Relaxed structures: PtSe2 on MoSi2N4

In the stack, the two sheets are strained by up to about 3% to share a cell.

The stack (Mo7N28Pt4Se8Si14), relaxed in r2SCAN+rVV10:
61
Lattice="7.5149 0 0 -3.7575 6.5081 0 0 0 27.0171" pbc="T T F"
N 1.61 0.31 6.975
N 6.441 1.24 6.975
N 3.757 2.169 6.975
N 1.073 3.099 6.974
N -1.611 4.029 6.974
N 3.22 4.959 6.975
N 0.537 5.888 6.974
Si 3.221 0.62 7.489
Si 0.537 1.549 7.489
Si 5.368 2.479 7.489
Si 2.684 3.409 7.489
Si 0 4.339 7.489
Si -2.684 5.268 7.49
Si 2.147 6.198 7.489
N 3.221 0.619 9.219
N 0.537 1.55 9.219
N 5.368 2.48 9.219
N 2.683 3.409 9.219
N 0 4.339 9.219
N -2.684 5.268 9.219
N 2.147 6.198 9.219
Mo 0 0 10.479
Mo 4.831 0.93 10.479
Mo 2.147 1.859 10.479
Mo -0.537 2.789 10.479
Mo 4.294 3.719 10.479
Mo 1.61 4.649 10.479
Mo -1.074 5.578 10.48
N 3.221 0.62 11.74
N 0.538 1.55 11.737
N 5.367 2.48 11.739
N 2.684 3.409 11.739
N 0 4.339 11.741
N -2.684 5.268 11.739
N 2.146 6.199 11.736
Si 3.22 0.62 13.47
Si 0.538 1.549 13.466
Si 5.368 2.479 13.469
Si 2.684 3.409 13.469
Si 0 4.339 13.473
Si -2.685 5.267 13.469
Si 2.146 6.199 13.466
N 1.609 0.308 13.982
N 6.443 1.24 13.975
N 3.758 2.17 13.986
N 1.074 3.098 13.985
N -1.611 4.028 13.987
N 3.218 4.96 13.98
N 0.537 5.891 13.984
Se 2.19 1.257 17.402
Se 5.942 1.254 17.406
Se 0.309 4.508 17.402
Se 4.073 4.507 17.403
Pt 0.311 0.17 18.689
Pt 4.067 0.17 18.691
Pt -1.568 3.424 18.692
Pt 2.19 3.424 18.689
Se 0.312 2.339 19.977
Se 4.067 2.339 19.978
Se -1.57 5.593 19.977
Se 2.189 5.594 19.977
